Relaxed structures: Fm-3m SrF2(110) on I-42d CuInS2(110)

2 cells of SrF2(110) on 1 of CuInS2(110), with [1-12] along [1-11]; the film is strained by −3.9% and −4.8% in the plane and +3.9% along its normal. The learned potential PET-MAD placed the film on the substrate, for up to three pairs of terminations. DFT then relaxed up to 6 Å on each side of the interface, with the rest of the substrate held and the rest of the film rigid, and the same atoms of each slab alone.

The interface (12 Cu, 36 F, 12 In, 24 S and 18 Sr atoms), relaxed in r2SCAN+rVV10:
102
Lattice="6.7768 0 0 -2.3177 6.3681 0 0 0 56" pbc="T T F"
S 1.046 3.769 7.472
S 5.702 0.843 7.596
In 1.35 5.997 8.204
Cu -0.854 2.984 8.272
Cu 2.058 3.312 9.454
S 4.342 3.916 9.541
In 0.067 0.03 9.621
S 2.329 0.976 9.761
S 1.138 4.064 11.446
In 5.593 3.179 11.556
Cu 1.089 6.367 11.556
S 5.591 0.704 11.681
S 2.187 0.704 13.392
Cu 0 0 13.505
In 2.23 3.184 13.505
S 4.546 4.072 13.618
S 5.705 0.888 15.336
In 3.388 0 15.449
Cu -1.159 3.184 15.449
S 1.028 3.888 15.562
S 4.416 3.888 17.279
In 0 0 17.392
Cu 2.23 3.184 17.392
S 2.316 0.888 17.505
S 1.157 4.072 19.223
Cu 3.388 0 19.336
In -1.159 3.184 19.336
S 5.575 0.704 19.449
S 2.187 0.704 21.166
Cu 0 0 21.279
In 2.23 3.184 21.279
S 4.546 4.072 21.392
S 5.705 0.888 23.11
In 3.388 0 23.223
Cu -1.159 3.184 23.223
S 1.028 3.888 23.336
S 4.412 3.897 25.035
In 6.77 0.007 25.169
Cu 2.225 3.187 25.179
S 2.31 0.887 25.28
S 1.204 4.071 27.045
In -1.112 3.215 27.062
S 5.481 0.74 27.186
Cu 0.96 6.358 27.169
Cu -2.066 6.273 28.507
In 2.393 3.007 28.978
S 2.236 0.625 29.085
S 4.577 4.115 29.107
F 1.386 3.777 30.698
F 6.001 0.527 31.568
F 3.634 2.22 31.628
Sr -0.841 2.905 31.573
Sr 1.411 6.174 31.55
F -0.685 5.204 31.862
F 0.361 2.209 33.6
F 2.492 5.266 33.594
Sr -1.96 6.105 33.625
F 2.685 0.514 33.729
Sr 2.65 2.887 33.741
F 4.895 3.654 33.739
F 6.056 0.496 35.76
F 3.718 2.135 35.826
Sr -0.767 2.915 35.798
F 1.526 3.67 35.81
F -0.847 5.331 35.8
Sr 1.447 6.082 35.792
F 2.678 0.49 37.913
F 0.324 2.139 37.913
Sr 2.615 2.906 37.913
F 4.907 3.674 37.913
F 2.553 5.323 37.913
Sr -1.932 6.09 37.913
F 6.066 0.49 40.033
F 3.712 2.139 40.033
Sr -0.773 2.906 40.034
F 1.519 3.674 40.033
F -0.835 5.323 40.033
Sr 1.456 6.09 40.034
F 2.678 0.49 42.154
F 0.324 2.139 42.154
Sr 2.615 2.906 42.155
F 4.907 3.674 42.154
F 2.553 5.323 42.154
Sr -1.932 6.09 42.155
F 6.074 0.485 44.283
F 3.71 2.141 44.284
Sr -0.772 2.905 44.258
F 1.526 3.669 44.283
F -0.837 5.325 44.284
Sr 1.457 6.09 44.258
F 2.683 0.486 46.376
F 0.322 2.14 46.373
Sr 2.615 2.905 46.448
F 4.912 3.67 46.376
F 2.552 5.325 46.373
Sr -1.932 6.089 46.448
Sr -0.771 2.904 48.386
Sr 1.459 6.088 48.386
F 6.025 0.519 48.516
F 3.764 2.103 48.517
F 1.478 3.703 48.516
F -0.783 5.287 48.517

The strained slab of Fm-3m SrF2(110) alone (36 F and 18 Sr atoms), relaxed in r2SCAN+rVV10:
54
Lattice="6.7768 0 0 -2.3177 6.3681 0 0 0 30.24" pbc="T T F"
F 6.016 0.526 6.636
F 3.757 2.11 6.638
F 1.469 3.71 6.636
F -0.792 5.294 6.639
Sr -0.777 2.91 6.769
Sr 1.452 6.094 6.771
Sr 2.61 2.911 8.703
Sr -1.94 6.096 8.703
F 2.675 0.493 8.779
F 0.317 2.146 8.779
F 4.907 3.676 8.78
F 2.547 5.33 8.78
F 6.067 0.492 10.872
F 3.702 2.148 10.873
Sr -0.78 2.912 10.899
F 1.519 3.675 10.872
F -0.844 5.333 10.874
Sr 1.449 6.096 10.899
F 2.671 0.496 13
F 0.317 2.145 13
Sr 2.608 2.912 13.001
F 4.901 3.68 13
F 2.547 5.329 13
Sr -1.939 6.096 13.001
F 6.059 0.496 15.121
F 3.706 2.145 15.121
Sr -0.78 2.912 15.122
F 1.512 3.68 15.121
F -0.842 5.329 15.121
Sr 1.45 6.096 15.122
F 2.671 0.496 17.242
F 0.317 2.145 17.242
Sr 2.608 2.912 17.243
F 4.901 3.68 17.242
F 2.547 5.329 17.242
Sr -1.939 6.096 17.243
Sr -0.779 2.912 19.346
Sr 1.45 6.096 19.346
F 6.067 0.491 19.371
F 3.703 2.147 19.371
F 1.52 3.675 19.371
F -0.844 5.332 19.371
F 2.676 0.492 21.464
F 0.315 2.147 21.461
Sr 2.609 2.911 21.536
F 4.906 3.676 21.464
F 2.545 5.331 21.461
Sr -1.938 6.095 21.536
Sr -0.777 2.91 23.474
Sr 1.452 6.094 23.474
F 6.018 0.525 23.604
F 3.757 2.109 23.604
F 1.471 3.709 23.604
F -0.79 5.293 23.604
